Relaxed structures: Fd-3m Lu2Ti2O7(100) on Ia-3 In2O3(100)

2 cells of Lu2Ti2O7(100) on 1 of In2O3(100), with [001] along [001]; the film is strained by +2.1% and +2.1% in the plane and −1.1% along its normal. The learned potential PET-MAD placed the film on the substrate, for up to three pairs of terminations. DFT then relaxed up to 6 Å on each side of the interface, with the rest of the substrate held and the rest of the film rigid, and the same atoms of each slab alone.

The interface (64 In, 32 Lu, 208 O and 32 Ti atoms), relaxed in r2SCAN+rVV10:
336
Lattice="10.1503 0 0 0 10.1503 0 0 0 60.48" pbc="T T F"
O 6.409 3.886 7.899
O 8.836 6.259 7.898
In 5.575 2.577 9.107
In 7.619 5.078 9.13
In 9.663 7.572 9.107
In 2.544 0 9.659
O 3.721 1.761 9.801
O 1.368 8.387 9.798
O 8.963 3.626 10.141
O 6.267 6.527 10.138
O 6.556 1.081 10.165
O 8.681 9.07 10.162
O 1.162 1.143 10.645
O 6.185 3.774 10.749
O 9.039 6.376 10.745
O 3.92 9.009 10.651
In 7.704 2.471 11.41
In 7.526 7.684 11.408
In 5.189 0.315 11.512
In 10.041 9.839 11.512
In 2.545 2.448 11.562
In 9.93 4.764 11.594
In 5.3 5.39 11.59
In 2.536 7.704 11.563
O 3.901 3.886 12.426
O 1.177 6.267 12.428
O 9.044 1.218 12.512
O 6.186 8.935 12.512
O 3.561 1.08 12.818
O 1.169 3.529 12.765
O 3.909 6.622 12.766
O 1.516 9.072 12.818
O 8.54 3.906 12.945
O 6.691 6.246 12.943
O 6.309 1.545 12.969
O 8.921 8.608 12.969
In 7.613 0.001 13.728
In 2.538 5.075 13.674
In 4.769 2.532 14.031
In 9.796 2.534 14.049
In 0.306 7.62 14.032
In 5.43 7.617 14.048
In 2.538 0 14.392
In 7.613 5.076 14.421
O 1.201 1.568 15.15
O 6.276 3.507 15.15
O 8.949 6.643 15.15
O 3.874 8.582 15.15
O 8.582 1.111 15.24
O 3.507 3.964 15.24
O 1.568 6.186 15.24
O 6.643 9.04 15.24
O 3.964 1.201 15.607
O 9.04 3.874 15.607
O 6.186 6.276 15.607
O 1.111 8.949 15.607
In 0 0.34 16.577
In 2.538 2.538 16.577
In 7.613 2.538 16.577
In 5.075 4.735 16.577
In 0 5.415 16.577
In 2.538 7.613 16.577
In 7.613 7.613 16.577
In 5.075 9.81 16.577
O 6.186 1.201 17.546
O 1.111 3.874 17.546
O 3.964 6.276 17.546
O 9.04 8.949 17.546
O 1.568 1.111 17.913
O 6.643 3.964 17.913
O 8.582 6.186 17.913
O 3.507 9.04 17.913
O 8.949 1.568 18.003
O 3.874 3.507 18.003
O 1.201 6.643 18.003
O 6.276 8.582 18.003
In 7.613 0 18.774
In 2.538 5.075 18.774
In 0.34 2.538 19.114
In 5.415 2.538 19.114
In 4.735 7.613 19.114
In 9.81 7.613 19.114
In 2.538 0 19.454
In 7.613 5.075 19.454
O 3.874 1.568 20.225
O 8.949 3.507 20.225
O 6.276 6.643 20.225
O 1.201 8.582 20.225
O 6.643 1.111 20.315
O 1.568 3.964 20.315
O 3.507 6.186 20.315
O 8.582 9.04 20.315
O 1.111 1.201 20.682
O 6.186 3.874 20.682
O 9.04 6.276 20.682
O 3.964 8.949 20.682
In 5.075 0.34 21.652
In 2.538 2.538 21.652
In 7.613 2.538 21.652
In 0 4.735 21.652
In 5.075 5.415 21.652
In 2.538 7.613 21.652
In 7.613 7.613 21.652
In 0 9.81 21.652
O 9.04 1.201 22.621
O 3.964 3.874 22.621
O 1.111 6.276 22.621
O 6.186 8.949 22.621
O 3.507 1.111 22.988
O 8.582 3.964 22.988
O 6.643 6.186 22.988
O 1.568 9.04 22.988
O 6.276 1.568 23.079
O 1.201 3.507 23.079
O 3.874 6.643 23.079
O 8.949 8.582 23.079
In 7.613 0.001 23.831
In 2.534 5.077 23.809
In 4.721 2.524 24.182
In 9.844 2.526 24.203
In 0.348 7.629 24.188
In 5.378 7.626 24.2
In 2.517 0.022 24.525
In 7.628 5.078 24.563
O 8.636 1.084 25.35
O 1.231 1.584 25.304
O 3.46 3.913 25.293
O 1.597 6.235 25.299
O 3.831 8.607 25.269
O 6.272 3.503 25.438
O 6.585 9.062 25.364
O 8.984 6.631 25.463
O 3.985 1.211 25.72
O 1.056 8.983 25.72
O 8.999 3.89 25.813
O 6.254 6.266 25.805
In 4.906 4.76 26.587
In 0.206 5.366 26.649
In 7.611 2.372 26.663
In 7.646 7.774 26.654
In 5.006 9.84 26.735
In 0.058 0.367 26.802
In 2.638 2.46 26.84
In 2.407 7.728 26.787
O 3.901 6.335 27.468
O 6.293 1.065 27.623
O 1.152 3.82 27.642
O 8.931 9.07 27.639
O 3.564 9.061 28.045
O 1.553 1.105 28.082
O 3.969 3.623 28.053
O 1.178 6.556 28.079
O 8.892 1.72 28.228
O 6.394 8.35 28.294
In 7.605 0.001 28.851
In 2.608 5.109 28.873
In 4.635 7.589 28.988
In 0.497 2.501 29.208
O 3.893 6.251 30.279
O 1.677 3.986 30.351
O 7.444 9.94 30.882
O 10.015 2.243 31.123
Ti 1.219 3.506 32.089
Lu 8.916 0.867 32.245
Ti 6.456 8.976 32.265
Lu 4.07 6.046 32.372
O 6.111 7.18 32.696
O 1.755 1.966 32.937
O 5.05 9.772 32.947
O 0.018 4.44 33.047
O 2.642 4.571 32.963
O 4.621 2.41 33.228
O 9.723 7.359 33.221
O 7.884 2.236 33.346
O 2.871 7.348 33.38
O 7.625 9.576 33.429
O 0.063 0.009 33.72
O 5.192 5.049 33.886
Lu 1.167 6.156 34.087
Lu 6.148 1.381 34.236
Ti 3.917 3.556 34.331
Ti 9.22 8.572 34.387
Ti 1.358 1.23 34.521
Ti 6.433 6.347 34.486
Lu 8.874 3.624 34.62
Lu 3.833 8.746 34.623
O 7.806 7.48 35.302
O 2.677 2.471 35.414
O 7.334 4.954 35.422
O 2.286 10.023 35.418
O 0.101 2.166 35.49
O 5.239 7.253 35.499
O 5.221 2.892 35.647
O 3.034 5.086 35.632
O 0.291 7.868 35.621
O 0.116 5.025 35.663
O 5.247 10.143 35.667
O 8.363 9.968 35.789
O 7.753 2.496 36.204
O 2.826 7.692 36.304
Ti 9.011 1.152 36.847
Lu 1.495 3.845 36.833
Ti 3.914 6.238 36.847
Lu 6.633 8.94 36.823
Lu 4.108 1.321 36.93
Ti 6.528 3.781 36.883
Lu 9.188 6.368 36.908
Ti 1.481 8.852 36.916
O 5.268 5.062 37.695
O 0.192 10.138 37.695
O 7.822 0.443 38.106
O 2.73 2.529 38.094
O 5.717 2.513 38.079
O 9.889 2.539 38.083
O 7.794 4.618 38.101
O 2.747 5.518 38.106
O 0.642 7.588 38.079
O 4.813 7.614 38.083
O 7.805 7.604 38.094
O 2.718 9.693 38.101
O 0.193 5.067 38.492
O 5.268 10.142 38.492
Lu 1.462 1.256 39.321
Ti 6.539 1.258 39.321
Lu 4.002 3.794 39.322
Ti 9.075 3.797 39.317
Ti 1.464 6.334 39.321
Lu 6.537 6.331 39.321
Ti 4 8.872 39.317
Lu 9.077 8.87 39.322
O 7.805 2.529 40.148
O 2.73 7.604 40.148
O 5.256 2.079 40.539
O 0.207 2.984 40.536
O 5.268 5.067 40.55
O 0.181 7.154 40.539
O 5.282 8.059 40.536
O 0.192 10.142 40.55
O 7.35 0.004 40.559
O 8.254 5.049 40.563
O 2.275 5.079 40.559
O 3.179 10.124 40.563
O 2.73 2.526 40.949
O 7.805 7.601 40.949
Ti 4.001 1.254 41.776
Lu 9.075 1.266 41.774
Ti 1.462 3.795 41.777
Lu 6.537 3.796 41.781
Lu 4 6.341 41.774
Ti 9.076 6.33 41.776
Lu 1.462 8.871 41.781
Ti 6.538 8.87 41.777
O 0.192 5.062 42.608
O 5.268 10.138 42.608
O 2.747 0.443 43.019
O 0.642 2.513 42.992
O 4.813 2.539 42.996
O 7.805 2.529 43.007
O 2.718 4.618 43.014
O 7.822 5.518 43.019
O 2.73 7.604 43.007
O 5.717 7.588 42.992
O 9.889 7.614 42.996
O 7.794 9.693 43.014
O 5.268 5.067 43.405
O 0.193 10.142 43.405
Ti 1.464 1.258 44.234
Lu 6.537 1.256 44.234
Ti 4 3.797 44.231
Lu 9.077 3.794 44.236
Lu 1.462 6.331 44.234
Ti 6.539 6.334 44.234
Lu 4.002 8.87 44.236
Ti 9.075 8.872 44.231
O 2.73 2.529 45.061
O 7.805 7.604 45.061
O 5.282 2.984 45.449
O 0.207 8.059 45.449
O 2.275 0.004 45.472
O 0.181 2.079 45.452
O 3.179 5.049 45.477
O 0.192 5.067 45.463
O 7.35 5.079 45.472
O 5.256 7.154 45.452
O 5.268 10.142 45.463
O 8.254 10.124 45.477
O 7.805 2.526 45.863
O 2.73 7.601 45.863
Lu 1.478 3.701 46.614
Lu 6.553 8.776 46.614
Lu 3.962 1.216 46.745
Ti 9.121 1.234 46.7
Ti 6.661 3.846 46.687
Ti 4.045 6.309 46.7
Lu 9.037 6.292 46.745
Ti 1.586 8.921 46.687
O 5.251 5.048 47.306
O 0.176 10.123 47.306
O 8.007 4.525 47.729
O 2.932 9.6 47.729
O 10.111 2.542 47.939
O 5.036 7.617 47.939
O 2.806 2.632 47.955
O 7.881 7.708 47.955
O 5.446 0.145 48.213
O 5.718 2.688 48.152
O 0.371 5.22 48.213
O 0.642 7.763 48.152
O 8.001 0.557 48.26
O 2.926 5.632 48.26
Ti 9.402 3.882 49.08
Lu 4.197 4.043 49.068
Ti 4.327 8.957 49.08
Lu 9.272 9.118 49.068
Ti 6.607 1.499 49.184
Ti 1.532 6.574 49.184
Lu 1.477 1.814 49.536
Lu 6.552 6.889 49.536
O 7.933 2.711 49.784
O 2.858 7.786 49.784
O 3.276 0.281 50.048
O 8.351 5.357 50.048
O 5.602 5.07 50.338
O 0.527 10.145 50.338
O 0.388 3.45 50.36
O 5.463 8.525 50.36
O 3.192 2.805 50.717
O 8.268 7.88 50.717
O 5.83 1.75 50.927
O 0.755 6.825 50.927
Lu 7.109 4.011 51.251
Lu 2.034 9.086 51.251
Ti 3.998 1.325 51.358
Ti 9.073 6.4 51.358
O 3.128 0.318 52.549
O 8.203 5.394 52.549

The strained slab of Fd-3m Lu2Ti2O7(100) alone (32 Lu, 112 O and 32 Ti atoms), relaxed in r2SCAN+rVV10:
176
Lattice="10.1503 0 0 0 10.1503 0 0 0 34.56" pbc="T T F"
O 2.338 4.749 6.557
O 7.414 9.825 6.558
Ti 1.341 3.848 7.739
Ti 6.417 8.923 7.739
Lu 8.806 0.703 7.84
Lu 3.73 5.777 7.839
O 0.966 2.013 8.163
O 6.044 7.088 8.163
O 10.027 4.653 8.416
O 4.953 9.728 8.416
O 4.386 2.368 8.717
O 9.462 7.443 8.717
O 7.8 2.192 8.798
O 2.726 7.267 8.798
O 2.412 4.541 9.04
O 7.488 9.616 9.04
O 5.038 4.989 9.298
O 10.114 10.063 9.298
Lu 5.975 1.263 9.585
Lu 0.9 6.337 9.585
Ti 1.216 1.215 9.885
Ti 6.292 6.29 9.884
Ti 3.907 3.485 9.998
Lu 8.826 3.611 10.039
Ti 8.983 8.56 9.998
Lu 3.751 8.686 10.038
O 7.218 4.871 10.8
O 2.144 9.947 10.8
O 0.033 2.113 10.924
O 2.572 2.359 10.868
O 5.109 7.189 10.924
O 7.648 7.433 10.868
O 5.241 2.76 11.135
O 0.075 5.006 11.144
O 0.167 7.835 11.135
O 5.15 10.082 11.144
O 3.232 4.881 11.346
O 8.308 9.955 11.347
O 7.82 2.569 11.768
O 2.745 7.645 11.768
Lu 1.496 3.84 12.328
Lu 6.571 8.913 12.326
Ti 9.016 1.155 12.373
Ti 6.557 3.787 12.364
Ti 3.941 6.231 12.373
Ti 1.482 8.863 12.364
Lu 4.124 1.282 12.476
Lu 9.199 6.357 12.476
O 0.191 0.006 13.2
O 5.266 5.082 13.2
O 7.821 0.462 13.611
O 2.729 2.548 13.599
O 5.715 2.532 13.584
O 9.887 2.558 13.588
O 7.792 4.637 13.606
O 2.746 5.537 13.611
O 0.64 7.607 13.584
O 4.812 7.633 13.588
O 7.804 7.623 13.599
O 2.717 9.713 13.606
O 5.267 0.011 13.997
O 0.192 5.086 13.997
Lu 1.461 1.275 14.826
Ti 6.538 1.278 14.826
Lu 4.001 3.813 14.828
Ti 9.073 3.816 14.823
Lu 6.536 6.35 14.826
Ti 1.463 6.353 14.826
Ti 3.998 8.891 14.823
Lu 9.076 8.889 14.828
O 7.804 2.548 15.653
O 2.729 7.624 15.653
O 5.255 2.098 16.044
O 0.206 3.003 16.041
O 0.18 7.173 16.044
O 5.281 8.078 16.041
O 0.191 0.011 16.055
O 7.349 0.023 16.064
O 2.273 5.098 16.064
O 5.266 5.086 16.055
O 8.253 5.068 16.069
O 3.177 10.143 16.069
O 2.729 2.545 16.454
O 7.804 7.62 16.454
Ti 4 1.274 17.281
Lu 9.074 1.285 17.279
Ti 1.461 3.814 17.283
Lu 6.535 3.815 17.286
Ti 9.075 6.349 17.281
Lu 3.999 6.36 17.279
Lu 1.46 8.89 17.286
Ti 6.536 8.889 17.283
O 5.266 0.006 18.113
O 0.191 5.082 18.113
O 2.746 0.462 18.524
O 0.64 2.532 18.497
O 7.804 2.548 18.512
O 4.812 2.558 18.501
O 2.717 4.637 18.519
O 7.821 5.537 18.524
O 2.729 7.623 18.512
O 5.715 7.607 18.497
O 9.887 7.633 18.501
O 7.792 9.713 18.519
O 0.192 0.011 18.91
O 5.267 5.086 18.91
Ti 1.463 1.278 19.739
Lu 6.536 1.275 19.739
Ti 3.998 3.816 19.736
Lu 9.076 3.813 19.741
Lu 1.461 6.35 19.739
Ti 6.538 6.353 19.739
Lu 4.001 8.889 19.741
Ti 9.073 8.891 19.736
O 2.729 2.548 20.566
O 7.804 7.624 20.566
O 2.273 0.023 20.977
O 5.266 0.011 20.968
O 0.18 2.098 20.957
O 5.281 3.003 20.954
O 0.191 5.086 20.968
O 3.177 5.068 20.982
O 7.349 5.098 20.977
O 5.255 7.173 20.957
O 0.206 8.078 20.954
O 8.253 10.143 20.982
O 7.804 2.545 21.368
O 2.729 7.62 21.368
Lu 1.477 3.72 22.119
Lu 6.552 8.795 22.119
Ti 9.119 1.253 22.205
Ti 6.66 3.865 22.192
Ti 4.044 6.328 22.205
Ti 1.584 8.94 22.192
Lu 3.96 1.236 22.25
Lu 9.036 6.311 22.25
O 5.25 5.067 22.811
O 0.175 10.142 22.811
O 8.006 4.544 23.234
O 2.931 9.619 23.234
O 10.11 2.561 23.444
O 5.035 7.636 23.444
O 2.805 2.651 23.46
O 7.88 7.727 23.46
O 5.445 0.164 23.718
O 5.716 2.707 23.657
O 0.37 5.239 23.718
O 0.641 7.783 23.657
O 8 0.576 23.765
O 2.925 5.651 23.765
Ti 9.401 3.901 24.585
Lu 4.196 4.062 24.573
Ti 4.326 8.976 24.585
Lu 9.271 9.137 24.573
Ti 6.606 1.518 24.689
Ti 1.531 6.593 24.689
Lu 1.475 1.833 25.041
Lu 6.55 6.908 25.041
O 7.932 2.73 25.289
O 2.857 7.805 25.289
O 3.275 0.3 25.553
O 8.35 5.376 25.553
O 0.526 0.014 25.843
O 5.601 5.089 25.843
O 0.386 3.469 25.866
O 5.462 8.544 25.866
O 3.191 2.824 26.223
O 8.266 7.899 26.223
O 5.829 1.769 26.432
O 0.754 6.844 26.432
Lu 7.107 4.031 26.756
Lu 2.032 9.106 26.756
Ti 3.997 1.344 26.863
Ti 9.072 6.419 26.863
O 3.127 0.338 28.054
O 8.202 5.413 28.054

The interface (64 In, 32 Lu, 208 O and 32 Ti atoms), relaxed in r2SCAN+rVV10:
336
Lattice="10.1503 0 0 0 10.1503 0 0 0 60.48" pbc="T T F"
O 6.409 3.886 7.878
O 8.836 6.259 7.877
In 5.575 2.577 9.086
In 7.619 5.078 9.109
In 9.663 7.572 9.087
In 2.544 0 9.638
O 3.721 1.761 9.78
O 1.368 8.387 9.777
O 6.556 1.081 10.144
O 8.963 3.626 10.12
O 6.267 6.527 10.117
O 8.681 9.07 10.141
O 1.162 1.143 10.625
O 3.92 9.009 10.63
O 6.185 3.774 10.728
O 9.039 6.376 10.725
In 7.704 2.471 11.39
In 7.526 7.684 11.387
In 5.189 0.315 11.492
In 2.545 2.448 11.541
In 2.536 7.704 11.542
In 10.041 9.839 11.491
In 9.93 4.764 11.573
In 5.3 5.39 11.569
O 3.901 3.886 12.405
O 1.177 6.267 12.407
O 9.044 1.218 12.491
O 6.186 8.935 12.491
O 1.169 3.529 12.744
O 3.909 6.622 12.745
O 3.561 1.08 12.797
O 1.516 9.072 12.797
O 6.309 1.545 12.948
O 8.54 3.906 12.924
O 6.691 6.246 12.923
O 8.921 8.608 12.948
In 7.613 0.001 13.707
In 2.538 5.075 13.653
In 4.769 2.532 14.011
In 9.796 2.534 14.028
In 0.306 7.62 14.012
In 5.43 7.617 14.027
In 2.538 0 14.371
In 7.613 5.076 14.401
O 1.201 1.568 15.129
O 6.276 3.507 15.129
O 8.949 6.643 15.129
O 3.874 8.582 15.129
O 8.582 1.111 15.219
O 3.507 3.964 15.219
O 1.568 6.186 15.219
O 6.643 9.04 15.219
O 3.964 1.201 15.586
O 9.04 3.874 15.586
O 6.186 6.276 15.586
O 1.111 8.949 15.586
In 0 0.34 16.556
In 2.538 2.538 16.556
In 7.613 2.538 16.556
In 5.075 4.735 16.556
In 0 5.415 16.556
In 2.538 7.613 16.556
In 7.613 7.613 16.556
In 5.075 9.81 16.556
O 6.186 1.201 17.525
O 1.111 3.874 17.525
O 3.964 6.276 17.525
O 9.04 8.949 17.525
O 1.568 1.111 17.892
O 6.643 3.964 17.892
O 8.582 6.186 17.892
O 3.507 9.04 17.892
O 8.949 1.568 17.983
O 3.874 3.507 17.983
O 1.201 6.643 17.983
O 6.276 8.582 17.983
In 7.613 0 18.753
In 2.538 5.075 18.753
In 0.34 2.538 19.093
In 5.415 2.538 19.093
In 4.735 7.613 19.093
In 9.81 7.613 19.093
In 2.538 0 19.434
In 7.613 5.075 19.434
O 3.874 1.568 20.204
O 8.949 3.507 20.204
O 6.276 6.643 20.204
O 1.201 8.582 20.204
O 6.643 1.111 20.294
O 1.568 3.964 20.294
O 3.507 6.186 20.294
O 8.582 9.04 20.294
O 1.111 1.201 20.661
O 6.186 3.874 20.661
O 9.04 6.276 20.661
O 3.964 8.949 20.661
In 5.075 0.34 21.631
In 2.538 2.538 21.631
In 7.613 2.538 21.631
In 0 4.735 21.631
In 5.075 5.415 21.631
In 2.538 7.613 21.631
In 7.613 7.613 21.631
In 0 9.81 21.631
O 9.04 1.201 22.601
O 3.964 3.874 22.601
O 1.111 6.276 22.601
O 6.186 8.949 22.601
O 3.507 1.111 22.968
O 8.582 3.964 22.968
O 6.643 6.186 22.968
O 1.568 9.04 22.968
O 6.276 1.568 23.058
O 1.201 3.507 23.058
O 3.874 6.643 23.058
O 8.949 8.582 23.058
In 7.616 0.005 23.805
In 2.541 5.072 23.787
In 4.726 2.517 24.173
In 9.842 2.523 24.185
In 0.352 7.619 24.16
In 5.378 7.627 24.178
In 7.599 5.058 24.546
In 2.541 10.147 24.506
O 1.236 1.559 25.255
O 3.47 3.911 25.282
O 1.608 6.223 25.277
O 3.836 8.583 25.273
O 6.59 9.075 25.309
O 8.636 1.082 25.359
O 8.969 6.621 25.412
O 6.253 3.492 25.464
O 4.005 1.186 25.71
O 1.07 8.952 25.692
O 8.976 3.87 25.798
O 6.23 6.252 25.772
In 4.881 4.771 26.612
In 0.184 5.353 26.59
In 7.638 7.779 26.592
In 0.062 0.321 26.744
In 7.598 2.355 26.684
In 2.643 2.446 26.79
In 2.423 7.711 26.796
In 5.014 9.801 26.764
O 1.143 3.794 27.565
O 3.917 6.335 27.555
O 8.938 9.058 27.622
O 6.281 1.075 27.671
O 1.544 1.074 28.009
O 1.11 6.552 28.021
O 3.902 3.625 28.075
O 6.308 8.427 28.09
O 3.518 9.056 28.061
O 8.829 1.741 28.33
In 7.592 10.079 28.847
In 2.5 5.112 28.851
In 0.489 2.454 29.121
In 4.595 7.636 29.104
O 1.259 4.096 30.281
O 3.456 6.361 30.308
O 5.876 7.913 30.724
O 7.716 10.021 30.966
O 0.374 1.853 31.121
Ti 1.292 3.423 32.007
Ti 6.583 8.807 31.985
Lu 8.864 1.27 32.163
O 3.106 3.878 32.151
Lu 3.415 5.953 32.304
O 9.512 3.405 32.92
O 1.194 5.306 32.919
O 5.901 0.207 32.951
O 7.616 7.728 33.104
O 4.955 7.831 33.182
O 1.909 2.173 33.35
O 9.777 10.088 33.446
O 4.88 4.985 33.566
O 7.659 1.992 33.966
O 2.57 7.169 34.034
Lu 3.631 3.339 34.195
Lu 6.265 6.303 34.242
Ti 6.292 0.823 34.554
Ti 8.857 3.352 34.559
Ti 1.246 5.878 34.58
Ti 3.921 8.337 34.582
Lu 8.908 8.575 34.606
Lu 1.149 0.789 34.655
O 5.303 2.198 35.404
O 10.076 4.683 35.433
O 7.474 4.373 35.452
O 2.539 4.89 35.528
O 0.273 7.27 35.478
O 2.439 9.363 35.516
O 5.008 9.729 35.467
O 9.793 2.107 35.633
O 7.574 10.023 35.607
O 4.768 7.153 35.688
O 7.584 7.213 35.743
O 2.524 2.103 35.793
O 10.092 9.718 36.276
O 5.002 4.63 36.39
Ti 6.253 3.444 36.792
Lu 3.803 0.9 36.875
Lu 1.269 3.385 36.854
Ti 3.764 5.877 36.941
Lu 8.765 5.873 36.861
Lu 6.336 8.443 36.922
Ti 1.234 8.473 36.868
Ti 8.814 0.861 36.953
O 7.561 2.088 37.701
O 2.486 7.163 37.701
O 10.113 1.634 38.089
O 5.011 2.538 38.085
O 2.942 4.643 38.112
O 7.117 4.614 38.107
O 10.103 4.626 38.1
O 5.038 6.709 38.089
O 10.087 7.613 38.085
O 2.042 9.689 38.107
O 5.028 9.701 38.1
O 8.017 9.718 38.112
O 2.49 2.089 38.498
O 7.565 7.164 38.498
Ti 1.22 0.82 39.323
Lu 6.293 0.823 39.328
Ti 3.757 3.36 39.326
Lu 8.829 3.358 39.327
Lu 1.218 5.898 39.328
Ti 6.295 5.896 39.323
Lu 3.754 8.433 39.327
Ti 8.832 8.435 39.326
O 5.028 4.626 40.154
O 10.103 9.701 40.154
O 0.407 2.103 40.542
O 4.577 2.077 40.545
O 5.482 7.178 40.542
O 9.652 7.152 40.545
O 2.473 0 40.569
O 7.565 2.088 40.556
O 2.503 4.171 40.565
O 7.548 5.075 40.569
O 2.49 7.163 40.556
O 7.578 9.246 40.565
O 10.1 4.626 40.955
O 5.025 9.701 40.955
Ti 3.753 0.822 41.782
Lu 8.84 0.821 41.779
Ti 1.218 3.358 41.783
Lu 6.294 3.357 41.787
Lu 3.765 5.896 41.779
Ti 8.828 5.897 41.782
Lu 1.219 8.432 41.787
Ti 6.293 8.433 41.783
O 2.486 2.088 42.614
O 7.561 7.163 42.614
O 5.038 1.634 43.002
O 10.087 2.538 42.998
O 2.042 4.614 43.02
O 5.028 4.626 43.013
O 8.017 4.643 43.025
O 10.113 6.709 43.002
O 5.011 7.613 42.998
O 2.942 9.718 43.025
O 7.117 9.689 43.02
O 10.103 9.701 43.013
O 7.565 2.089 43.411
O 2.49 7.164 43.411
Lu 1.218 0.823 44.241
Ti 6.295 0.82 44.236
Lu 3.754 3.358 44.24
Ti 8.832 3.36 44.24
Ti 1.22 5.896 44.236
Lu 6.293 5.898 44.241
Ti 3.757 8.435 44.24
Lu 8.829 8.433 44.24
O 10.103 4.626 45.067
O 5.028 9.701 45.067
O 7.548 0 45.482
O 2.49 2.088 45.469
O 5.482 2.103 45.455
O 9.652 2.077 45.458
O 7.578 4.171 45.478
O 2.473 5.075 45.482
O 0.407 7.178 45.455
O 4.577 7.152 45.458
O 7.565 7.163 45.469
O 2.503 9.246 45.478
O 5.025 4.626 45.868
O 10.1 9.701 45.868
Lu 3.781 0.8 46.636
Ti 6.263 3.393 46.561
Lu 8.856 5.875 46.636
Ti 1.188 8.468 46.561
Ti 8.759 0.893 46.809
Lu 1.231 3.352 46.785
Ti 3.684 5.968 46.809
Lu 6.306 8.427 46.785
O 7.544 2.111 47.357
O 2.468 7.186 47.357
O 10.068 4.66 47.845
O 4.993 9.735 47.845
O 5.06 2.483 47.872
O 7.168 4.596 47.878
O 10.135 7.558 47.872
O 2.093 9.671 47.878
O 10.024 1.745 48.161
O 2.835 4.708 48.169
O 4.949 6.82 48.161
O 7.91 9.783 48.169
O 2.448 2.135 48.275
O 7.523 7.21 48.275
Ti 1.327 0.654 49.07
Ti 3.93 3.253 49.068
Ti 6.402 5.729 49.07
Ti 9.005 8.328 49.068
Lu 6.205 0.875 49.175
Lu 8.771 3.449 49.176
Lu 1.13 5.951 49.175
Lu 3.696 8.525 49.176
O 5.088 4.568 49.91
O 0.013 9.643 49.91
O 2.539 0.248 50.3
O 4.34 2.049 50.304
O 7.396 2.256 50.265
O 7.614 5.323 50.3
O 9.416 7.124 50.304
O 2.321 7.331 50.265
O 0.087 4.491 50.508
O 5.162 9.566 50.508
Lu 6.312 3.327 51.636
Lu 1.237 8.402 51.636
Ti 4.113 0.461 51.678
Ti 9.188 5.536 51.678
O 5.233 1.622 52.541
O 8.02 4.415 52.53
O 0.157 6.697 52.541
O 2.945 9.49 52.53
